Relaxed structures from a DFT study of these cases:
- a Si vacancy near the interface of nitrided SiO2 on 4H-SiC(11-20)
- a Si vacancy with added 4 H near the interface of nitrided SiO2 on 4H-SiC(11-20)

They can include metastable forms and reference structures, such as a clean host or a free molecule. Learned potentials proposed many of the starting structures, and made any amorphous part.

A periodic cell (C68H5N12O60Si107, net moment 1 μB), relaxed in r2SCAN:
252
Lattice="10.6618 0 0 0 10.0772 0 0.2082 1.0451 27.3764" pbc="T T T"
Si 2.633 0.176 0.594
C 2.722 2.137 0.556
Si 0.947 2.888 0.629
Si 8.014 0.407 0.724
Si 9.949 5.393 0.679
Si 6.195 7.822 0.709
C 6.301 9.696 0.699
Si 6.266 2.86 0.778
N 0.875 4.651 0.846
Si 4.586 5.293 0.774
Si 0.933 7.848 0.767
N 1.003 9.611 0.844
N 7.851 2.158 0.904
N 6.21 4.613 0.894
N 4.621 7.045 0.904
N 10.007 7.143 0.896
C 0.039 2.135 2.125
C 8.932 4.675 2.121
C 3.616 9.666 2.124
Si 0.073 0.246 2.164
Si 5.373 0.271 2.196
C 5.345 2.154 2.241
Si 3.58 2.751 2.196
Si 8.91 2.784 2.171
C 3.581 4.649 2.216
Si 1.817 5.279 2.197
Si 7.162 5.291 2.195
C 1.872 7.16 2.216
C 7.202 7.178 2.151
Si 3.643 7.76 2.205
Si 8.977 7.806 2.178
C 8.96 9.708 2.154
Si 2.718 0.225 3.706
Si 8.065 0.256 3.731
C 2.692 2.126 3.721
C 8.06 2.159 3.745
Si 0.916 2.761 3.715
C 0.934 4.654 3.742
Si 9.82 5.29 3.724
C 9.828 7.191 3.747
Si 0.955 7.8 3.749
Si 6.295 7.806 3.73
C 0.937 9.692 3.732
C 6.283 9.698 3.725
Si 6.269 2.774 3.759
C 6.281 4.668 3.756
Si 4.492 5.281 3.759
C 4.514 7.181 3.763
Si 5.394 0.246 5.27
Si 0.05 0.256 5.264
C 0.04 2.134 5.256
C 5.382 2.142 5.286
Si 3.601 2.756 5.268
Si 8.936 2.771 5.284
C 3.601 4.651 5.291
C 8.934 4.661 5.271
Si 1.823 5.283 5.28
Si 7.161 5.289 5.287
C 1.838 7.181 5.29
C 7.172 7.184 5.274
Si 3.619 7.803 5.288
Si 8.945 7.807 5.282
C 3.615 9.687 5.259
C 8.941 9.694 5.274
C 2.726 2.125 6.801
C 8.048 2.146 6.825
Si 0.936 2.724 6.812
Si 6.27 2.77 6.822
C 0.91 4.621 6.773
C 6.274 4.66 6.825
Si 4.497 5.287 6.825
Si 9.824 5.29 6.815
C 4.5 7.185 6.832
C 9.837 7.186 6.822
Si 6.282 7.806 6.812
Si 0.931 7.86 6.79
C 0.936 9.729 6.809
C 6.279 9.693 6.811
Si 2.728 10.325 6.804
Si 8.055 10.327 6.816
C 7.169 7.181 8.349
C 5.398 2.139 8.357
C 10.693 2.124 8.361
Si 3.606 2.728 8.366
Si 8.931 2.763 8.37
Si 1.825 4.614 8.363
C 3.662 4.626 8.364
C 8.939 4.656 8.36
Si 7.161 5.289 8.362
H 1.843 6.362 8.363
C 1.84 7.445 8.355
Si 8.944 7.804 8.357
Si 3.651 7.864 8.366
C 3.629 9.733 8.361
C 8.939 9.689 8.36
Si 5.407 10.338 8.351
Si 10.709 10.325 8.373
C 2.722 2.126 9.935
C 8.044 2.144 9.916
Si 0.928 2.719 9.913
Si 6.267 2.772 9.896
C 6.274 4.661 9.902
Si 4.5 5.291 9.901
Si 9.819 5.284 9.905
C 4.508 7.19 9.904
C 9.842 7.181 9.891
Si 6.289 7.807 9.889
Si 0.937 7.857 9.926
C 0.937 9.726 9.944
C 6.281 9.694 9.885
Si 2.729 10.325 9.922
Si 8.057 10.325 9.905
C 0.907 4.616 9.951
C 5.384 2.155 11.429
C 3.617 4.666 11.437
Si 1.831 5.276 11.437
Si 7.15 5.291 11.443
C 1.847 7.184 11.416
C 7.177 7.187 11.42
Si 8.963 7.805 11.431
C 8.938 9.695 11.449
Si 5.4 10.329 11.418
C 10.695 2.127 11.464
Si 3.595 2.769 11.466
Si 8.919 2.754 11.47
C 8.921 4.649 11.452
Si 3.631 7.805 11.454
C 3.614 9.697 11.464
Si 10.709 10.324 11.498
C 8.018 2.132 13.049
C 2.666 2.151 13.048
Si 0.89 2.728 13.022
Si 6.251 2.777 12.986
C 0.932 4.633 12.985
C 6.264 4.667 13.021
Si 4.481 5.296 13.002
Si 9.844 5.289 12.963
C 4.553 7.177 13.019
C 9.888 7.177 12.962
Si 0.995 7.794 12.981
Si 6.319 7.804 12.979
C 6.292 9.698 12.958
Si 2.706 10.343 13.013
Si 8.069 10.304 13.018
C 0.951 9.681 13.089
N 2.015 7.111 14.244
N 10.575 2.011 14.34
N 5.224 2.148 14.263
N 3.492 4.631 14.318
N 7.323 7.144 14.279
Si 1.881 5.376 14.418
Si 8.936 7.823 14.442
N 9.009 9.585 14.355
Si 5.348 10.462 14.377
Si 8.99 2.771 14.546
Si 3.643 2.879 14.477
Si 7.24 5.385 14.469
Si 3.591 7.827 14.484
C 3.651 9.692 14.489
C 8.997 4.674 14.551
Si 10.599 10.335 14.575
H 3.142 10.046 15.396
O 6.352 10.12 15.587
O 0.918 5.161 15.737
H 8.406 2.278 15.813
O 6.457 4.934 15.811
O 9.643 7.116 15.753
Si 9.977 5.505 15.921
O 4.185 7.32 15.909
O 3.144 2.525 16.004
O 0.442 9.896 16.089
O 4.152 4.685 17.135
Si 5.736 5.051 17.234
Si 6.396 10.017 17.169
Si 3.333 3.323 17.421
O 9.533 5.057 17.413
Si 4.637 7.597 17.434
O 5.136 9.121 17.627
O 7.776 9.335 17.593
Si 0.53 9.974 17.723
O 6.413 1.412 17.782
O 5.839 6.566 17.773
O 0.383 1.447 18.127
O 1.897 3.579 18.087
O 6.406 3.999 18.254
O 1.957 9.443 18.272
O 4.219 2.504 18.515
O 3.422 7.337 18.465
O 10.081 9.143 18.578
Si 5.828 2.566 18.721
Si 0.939 2.662 19.016
Si 9.869 5.024 18.993
Si 8.526 9.28 19.016
O 0.429 6.048 19.316
Si 2.744 8.511 19.344
O 10.318 3.539 19.451
O 7.885 8.021 19.8
O 8.613 5.49 19.914
O 8.265 10.588 19.947
O 3.945 9.314 20.065
O 6.305 2.33 20.23
O 1.81 2.15 20.275
O 1.784 7.912 20.504
Si 0.657 6.79 20.742
Si 8.429 6.864 20.775
Si 7.206 1.204 20.968
O 9.898 7.404 21.235
Si 4.56 9.779 21.48
O 6.146 10.147 21.462
Si 2.348 1.831 21.749
O 3.744 1.04 21.845
O 1.037 5.711 21.896
O 7.461 6.628 22.038
O 8.057 1.96 22.125
O 1.174 0.969 22.472
O 4.302 8.583 22.538
O 2.642 3.168 22.622
O 9.686 4.113 22.642
O 7.005 4.218 22.941
Si 8.329 3.277 23.038
Si 0.182 5.155 23.161
Si 6.838 5.795 23.295
O 5.302 6.305 23.558
Si 4.941 7.883 23.842
O 10.176 6.366 23.97
O 6.394 8.534 24.055
Si 1.024 10.842 24.069
Si 2.316 3.393 24.191
O 1.206 4.548 24.246
O 10.136 10.718 24.438
O 1.913 9.587 24.521
O 8.59 2.791 24.569
O 7.688 5.985 24.671
O 1.649 2.06 24.818
O 8.887 8.262 25.046
O 7.561 10.528 25.014
O 3.605 3.747 25.082
Si 9.097 6.662 25.113
O 4.011 8.223 25.137
Si 8.897 1.336 25.193
Si 7.432 8.938 25.196
Si 2.853 9.174 25.768
Si 4.044 3.998 26.614
O 9.536 6.127 26.578
O 6.907 8.403 26.622
O 3.395 10.494 26.611
O 9.172 1.321 26.78
O 5.597 3.48 26.825
H 0.413 3.623 26.77
O 4.112 5.627 26.84
O 1.888 8.371 26.792
H 5.97 11.087 27.184

A periodic cell (C68H5N12O60Si107, charge -1), relaxed in r2SCAN:
252
Lattice="10.6618 0 0 0 10.0772 0 0.2082 1.0451 27.3764" pbc="T T T"
Si 2.635 0.173 0.6
C 2.723 2.133 0.557
Si 0.947 2.884 0.634
Si 8.015 0.404 0.728
Si 9.951 5.388 0.682
Si 6.197 7.818 0.713
C 6.302 9.692 0.697
Si 6.267 2.856 0.781
N 0.877 4.647 0.845
Si 4.588 5.288 0.777
Si 0.935 7.844 0.771
N 1.005 9.607 0.842
N 7.853 2.154 0.899
N 6.212 4.609 0.889
N 4.622 7.041 0.899
N 10.008 7.14 0.891
C 0.041 2.13 2.123
C 8.933 4.67 2.115
C 7.205 7.174 2.147
C 3.619 9.661 2.122
Si 0.075 0.241 2.169
Si 5.376 0.266 2.2
C 5.347 2.149 2.239
Si 3.583 2.747 2.203
Si 8.911 2.78 2.174
C 3.583 4.644 2.214
Si 1.819 5.275 2.203
Si 7.163 5.286 2.197
C 1.874 7.156 2.213
Si 3.645 7.755 2.208
Si 8.979 7.802 2.179
C 8.962 9.703 2.151
Si 2.718 0.222 3.711
Si 8.069 0.254 3.734
C 2.693 2.121 3.721
C 8.065 2.156 3.742
Si 0.916 2.755 3.721
C 0.934 4.647 3.741
Si 9.82 5.283 3.725
C 9.83 7.186 3.742
Si 6.298 7.802 3.734
C 0.938 9.689 3.732
C 6.286 9.694 3.723
Si 6.272 2.77 3.764
C 6.284 4.665 3.753
Si 4.494 5.276 3.763
C 4.517 7.178 3.76
Si 0.957 7.796 3.753
Si 0.059 0.243 5.282
Si 5.393 0.245 5.273
C 0.049 2.137 5.264
C 5.382 2.139 5.283
Si 3.602 2.754 5.277
Si 8.935 2.766 5.298
C 3.601 4.644 5.284
C 8.94 4.657 5.262
Si 1.823 5.273 5.286
Si 7.166 5.285 5.293
C 1.842 7.169 5.279
C 7.174 7.181 5.271
Si 3.619 7.799 5.29
Si 8.95 7.805 5.283
C 3.613 9.688 5.258
C 8.944 9.692 5.269
Si 8.048 0.267 6.807
C 2.719 2.136 6.812
C 8.048 2.14 6.822
Si 0.942 2.754 6.813
Si 6.279 2.766 6.827
C 0.938 4.651 6.822
C 6.268 4.656 6.819
Si 4.496 5.275 6.825
Si 9.821 5.289 6.818
C 4.502 7.175 6.823
C 9.836 7.185 6.816
Si 0.951 7.797 6.817
Si 6.277 7.804 6.813
C 0.951 9.675 6.813
C 6.274 9.69 6.806
Si 2.721 10.32 6.814
C 0.075 2.098 8.316
C 5.376 2.142 8.35
C 8.901 4.643 8.292
C 1.838 7.182 8.349
C 7.168 7.185 8.345
Si 8.931 7.853 8.328
C 8.933 9.72 8.339
Si 5.386 10.325 8.348
Si 8.967 2.749 8.421
Si 3.598 2.763 8.369
C 3.608 4.653 8.355
Si 1.831 5.285 8.365
Si 7.167 5.289 8.354
Si 3.614 7.802 8.362
C 3.611 9.69 8.354
Si 0.065 10.317 8.356
C 2.715 2.136 9.91
C 7.997 2.098 9.91
Si 0.876 2.743 9.901
Si 6.26 2.759 9.892
Si 9.817 4.502 9.904
C 1.008 4.638 9.895
C 6.275 4.655 9.895
Si 4.497 5.28 9.896
H 9.841 6.34 9.878
C 4.505 7.176 9.902
C 9.842 7.42 9.882
Si 0.986 7.849 9.889
Si 6.279 7.8 9.883
C 0.967 9.717 9.92
C 6.267 9.677 9.879
Si 2.735 10.34 9.907
Si 8.039 10.317 9.899
C 5.376 2.151 11.428
Si 8.947 2.731 11.413
Si 3.586 2.768 11.449
C 3.621 4.661 11.439
Si 1.835 5.274 11.421
Si 7.152 5.29 11.441
C 1.848 7.184 11.415
C 7.177 7.189 11.413
Si 3.63 7.801 11.447
Si 8.95 7.849 11.446
Si 5.398 10.327 11.412
C 10.727 2.09 11.476
C 8.883 4.627 11.511
C 3.613 9.696 11.457
C 8.931 9.72 11.46
Si 10.725 10.306 11.487
C 2.667 2.144 13.043
Si 0.89 2.714 13.014
Si 6.26 2.77 12.979
C 0.927 4.627 12.972
C 6.26 4.662 13.021
Si 4.481 5.285 12.996
Si 9.836 5.287 12.954
C 4.553 7.171 13.017
C 9.888 7.175 12.955
Si 0.997 7.787 12.975
Si 6.318 7.799 12.972
C 6.291 9.692 12.954
Si 2.705 10.337 13.004
Si 8.064 10.317 13.023
C 8.016 2.119 13.054
C 0.956 9.665 13.091
N 2.015 7.101 14.244
N 10.578 2.006 14.342
N 5.225 2.142 14.264
N 3.49 4.625 14.318
N 7.323 7.141 14.277
Si 1.878 5.365 14.405
Si 8.938 7.817 14.434
N 9.01 9.578 14.359
Si 5.346 10.458 14.367
Si 8.986 2.763 14.532
Si 3.645 2.872 14.461
Si 7.245 5.379 14.454
Si 3.589 7.819 14.475
C 3.651 9.685 14.485
C 8.999 4.669 14.551
Si 10.598 10.33 14.562
H 3.137 10.041 15.387
O 6.343 10.112 15.586
O 0.919 5.152 15.733
H 8.42 2.284 15.816
O 6.464 4.938 15.809
O 9.644 7.11 15.751
Si 9.978 5.497 15.908
O 4.181 7.322 15.912
O 3.145 2.521 15.998
O 0.442 9.897 16.089
O 4.155 4.685 17.136
Si 5.74 5.051 17.223
Si 6.395 10.012 17.162
Si 3.336 3.321 17.406
O 9.542 5.059 17.413
Si 4.639 7.594 17.43
O 5.142 9.116 17.64
O 7.777 9.333 17.591
Si 0.53 9.975 17.713
O 6.417 1.404 17.789
O 5.838 6.562 17.778
O 0.385 1.445 18.136
O 1.904 3.579 18.087
O 6.407 3.999 18.25
O 1.955 9.444 18.273
O 4.22 2.502 18.508
O 3.427 7.339 18.473
O 10.084 9.146 18.581
Si 5.828 2.565 18.711
Si 0.947 2.664 19.013
Si 9.878 5.026 18.986
Si 8.528 9.282 19.01
O 0.438 6.051 19.317
Si 2.746 8.516 19.341
O 10.33 3.545 19.456
O 7.89 8.025 19.802
O 8.625 5.492 19.915
O 8.266 10.589 19.946
O 3.94 9.327 20.066
O 6.302 2.333 20.226
O 1.817 2.154 20.276
O 1.79 7.917 20.507
Si 0.663 6.794 20.741
Si 8.437 6.867 20.771
Si 7.206 1.209 20.96
O 9.903 7.407 21.236
Si 4.561 9.784 21.478
O 6.146 10.152 21.461
Si 2.35 1.835 21.75
O 3.747 1.044 21.856
O 1.041 5.715 21.898
O 7.467 6.63 22.034
O 8.058 1.966 22.117
O 1.175 0.972 22.47
O 4.306 8.584 22.532
O 2.642 3.171 22.625
O 9.689 4.116 22.642
O 7.008 4.222 22.936
Si 8.332 3.28 23.034
Si 0.185 5.159 23.161
Si 6.843 5.799 23.292
O 5.305 6.307 23.552
Si 4.942 7.885 23.839
O 10.176 6.37 23.966
O 6.395 8.534 24.051
Si 1.024 10.844 24.068
Si 2.317 3.396 24.195
O 1.208 4.553 24.245
O 10.134 10.72 24.431
O 1.915 9.59 24.518
O 8.59 2.791 24.564
O 7.692 5.987 24.668
O 1.644 2.063 24.816
O 8.887 8.264 25.04
O 7.56 10.528 25.001
O 3.606 3.746 25.084
Si 9.1 6.665 25.115
O 4.008 8.224 25.129
Si 8.896 1.335 25.192
Si 7.432 8.94 25.196
Si 2.852 9.176 25.77
Si 4.045 3.995 26.62
O 9.543 6.127 26.573
O 6.906 8.404 26.617
O 3.395 10.496 26.606
O 9.169 1.315 26.775
O 5.598 3.477 26.822
H 0.418 3.622 26.771
O 4.114 5.624 26.837
O 1.885 8.371 26.787
H 5.97 11.084 27.184

A periodic cell (C68H5N12O60Si107, charge -1), relaxed in r2SCAN:
252
Lattice="10.6618 0 0 0 10.0772 0 0.2082 1.0451 27.3764" pbc="T T T"
Si 2.621 0.182 0.596
C 2.709 2.144 0.554
Si 0.933 2.896 0.637
Si 7.999 0.416 0.715
Si 9.938 5.402 0.682
Si 6.177 7.832 0.699
C 6.285 9.706 0.682
Si 6.254 2.868 0.775
N 0.863 4.658 0.846
Si 4.571 5.301 0.773
Si 0.918 7.854 0.767
N 0.99 9.619 0.835
N 7.842 2.168 0.891
N 6.197 4.621 0.883
N 4.601 7.054 0.889
N 9.991 7.153 0.87
C 0.028 2.143 2.128
C 8.92 4.686 2.115
C 7.186 7.188 2.126
C 3.604 9.673 2.115
C 8.945 9.716 2.129
Si 0.058 0.252 2.165
Si 5.361 0.277 2.19
C 5.332 2.159 2.23
Si 3.57 2.759 2.2
Si 8.897 2.797 2.169
C 3.568 4.656 2.212
Si 1.804 5.29 2.203
Si 7.149 5.301 2.189
C 1.853 7.169 2.212
Si 3.623 7.767 2.201
Si 8.963 7.815 2.167
Si 2.703 0.229 3.703
Si 8.061 0.276 3.709
C 2.682 2.132 3.72
C 8.049 2.176 3.734
Si 0.907 2.771 3.723
C 0.921 4.663 3.745
C 6.269 4.669 3.743
Si 9.805 5.313 3.728
C 4.494 7.19 3.749
C 9.803 7.209 3.728
Si 6.275 7.811 3.71
C 0.927 9.702 3.726
C 6.271 9.709 3.713
Si 6.258 2.784 3.751
Si 4.482 5.29 3.758
Si 0.927 7.808 3.753
C 7.137 7.169 5.22
C 3.593 9.698 5.249
C 8.952 9.742 5.215
Si 0.05 0.261 5.268
Si 5.366 0.266 5.261
C 0.048 2.153 5.276
C 5.371 2.158 5.274
Si 3.594 2.767 5.272
Si 8.926 2.774 5.288
C 3.596 4.655 5.287
C 8.931 4.664 5.272
Si 1.817 5.29 5.286
Si 7.151 5.294 5.277
C 1.825 7.185 5.282
Si 3.603 7.809 5.283
Si 8.894 7.854 5.292
C 2.721 2.139 6.821
C 8.041 2.146 6.817
Si 0.943 2.765 6.819
Si 6.275 2.77 6.817
C 0.944 4.649 6.827
C 6.273 4.659 6.825
Si 4.498 5.3 6.822
Si 9.83 5.292 6.822
C 4.491 7.191 6.81
C 9.869 7.157 6.768
Si 0.944 7.804 6.827
Si 6.305 7.848 6.776
C 0.939 9.695 6.825
C 6.217 9.736 6.794
Si 2.72 10.321 6.813
Si 8.033 10.274 6.784
Si 8.579 8.078 7.726
Si 5.38 10.333 8.34
C 0.064 2.138 8.365
C 5.387 2.149 8.362
Si 3.613 2.764 8.365
Si 8.937 2.755 8.361
C 3.613 4.654 8.366
C 8.951 4.663 8.379
Si 1.834 5.278 8.364
Si 7.169 5.288 8.363
C 1.841 7.174 8.368
C 7.103 7.152 8.352
Si 3.625 7.801 8.358
C 3.607 9.69 8.364
C 8.957 9.772 8.379
Si 0.063 10.32 8.38
H 9.461 7.445 9.216
C 2.729 2.124 9.92
C 8.051 2.136 9.924
Si 0.951 2.738 9.907
Si 6.276 2.762 9.896
C 0.968 4.616 9.914
C 6.283 4.646 9.908
Si 9.855 5.227 9.941
Si 4.512 5.281 9.899
C 4.522 7.178 9.913
Si 1.016 7.787 9.933
Si 6.302 7.799 9.887
C 0.962 9.674 9.936
C 6.289 9.688 9.879
Si 2.736 10.306 9.913
Si 8.071 10.318 9.908
C 9.969 7.083 10.103
C 5.397 2.139 11.434
C 3.639 4.646 11.446
Si 1.856 5.256 11.44
Si 7.168 5.276 11.441
C 7.201 7.175 11.429
Si 5.416 10.315 11.414
C 10.717 2.115 11.452
Si 8.929 2.728 11.475
Si 3.61 2.755 11.458
C 8.936 4.612 11.478
C 1.896 7.163 11.455
Si 3.661 7.792 11.462
Si 8.986 7.788 11.495
C 3.63 9.688 11.467
C 8.952 9.677 11.463
Si 10.73 10.295 11.48
C 2.68 2.133 13.047
Si 0.904 2.709 13.015
Si 6.265 2.759 12.987
C 0.948 4.614 12.993
C 6.283 4.65 13.029
Si 4.5 5.279 13.004
Si 9.859 5.269 12.981
C 4.58 7.161 13.034
C 9.911 7.157 13.023
Si 1.019 7.776 12.998
Si 6.342 7.787 12.986
C 6.307 9.681 12.963
Si 2.722 10.325 13.009
Si 8.084 10.283 13.026
C 8.031 2.108 13.06
C 0.967 9.665 13.093
N 10.591 1.994 14.339
N 5.238 2.133 14.271
N 3.509 4.616 14.326
N 2.037 7.096 14.27
N 7.339 7.128 14.298
Si 1.898 5.36 14.424
N 9.023 9.569 14.377
Si 5.359 10.446 14.372
Si 9.004 2.749 14.55
Si 3.655 2.863 14.47
Si 7.255 5.368 14.474
Si 3.613 7.811 14.489
Si 8.952 7.805 14.48
C 3.665 9.676 14.492
C 9.01 4.652 14.568
Si 10.613 10.319 14.569
H 3.154 10.032 15.396
O 6.355 10.102 15.592
O 0.93 5.146 15.746
H 8.432 2.253 15.822
O 6.471 4.92 15.821
O 9.637 7.094 15.806
Si 9.988 5.482 15.934
O 4.207 7.318 15.926
O 3.151 2.513 16.003
O 0.456 9.888 16.094
O 4.162 4.676 17.145
Si 5.747 5.041 17.237
Si 6.413 10.008 17.169
Si 3.343 3.311 17.414
O 9.554 5.015 17.427
Si 4.657 7.59 17.446
O 7.798 9.333 17.589
O 5.164 9.11 17.655
Si 0.542 9.966 17.72
O 6.433 1.404 17.783
O 5.852 6.552 17.79
O 0.394 1.437 18.138
O 1.911 3.568 18.092
O 6.412 3.99 18.264
O 1.968 9.434 18.271
O 4.228 2.486 18.506
O 3.443 7.335 18.484
O 10.097 9.138 18.587
Si 5.835 2.553 18.717
Si 0.959 2.65 19.024
Si 9.886 5.006 19.003
Si 8.54 9.271 19.014
O 0.44 6.041 19.321
Si 2.754 8.512 19.349
O 10.344 3.529 19.478
O 7.895 8.008 19.789
O 8.628 5.477 19.921
O 8.27 10.574 19.953
O 3.941 9.333 20.072
O 6.303 2.314 20.229
O 1.838 2.136 20.276
O 1.79 7.912 20.506
Si 0.664 6.789 20.745
Si 8.436 6.856 20.773
Si 7.21 1.195 20.968
O 9.902 7.403 21.232
Si 4.563 9.779 21.489
O 6.151 10.138 21.468
Si 2.358 1.828 21.76
O 3.757 1.042 21.87
O 1.041 5.715 21.903
O 7.46 6.626 22.029
O 8.062 1.964 22.114
O 1.178 0.965 22.469
O 4.297 8.573 22.53
O 2.638 3.17 22.626
O 9.682 4.122 22.632
O 7.001 4.22 22.926
Si 8.328 3.282 23.029
Si 0.177 5.16 23.164
Si 6.835 5.796 23.291
O 5.298 6.303 23.551
Si 4.935 7.88 23.842
O 10.169 6.372 23.965
O 6.39 8.531 24.037
Si 1.02 10.84 24.069
Si 2.309 3.395 24.198
O 1.196 4.547 24.246
O 10.129 10.721 24.423
O 1.911 9.586 24.516
O 8.588 2.796 24.556
O 7.686 5.982 24.663
O 1.639 2.06 24.814
O 8.875 8.264 25.036
O 7.554 10.531 24.978
O 3.597 3.753 25.082
Si 9.091 6.665 25.116
O 4.005 8.228 25.13
Si 8.888 1.338 25.181
Si 7.421 8.944 25.185
Si 2.847 9.179 25.775
Si 4.032 4.005 26.621
O 9.531 6.126 26.572
O 6.88 8.416 26.601
O 3.385 10.505 26.602
O 9.154 1.326 26.762
O 5.586 3.49 26.816
H 0.401 3.631 26.775
O 4.098 5.635 26.834
O 1.879 8.377 26.788
H 5.951 11.101 27.172
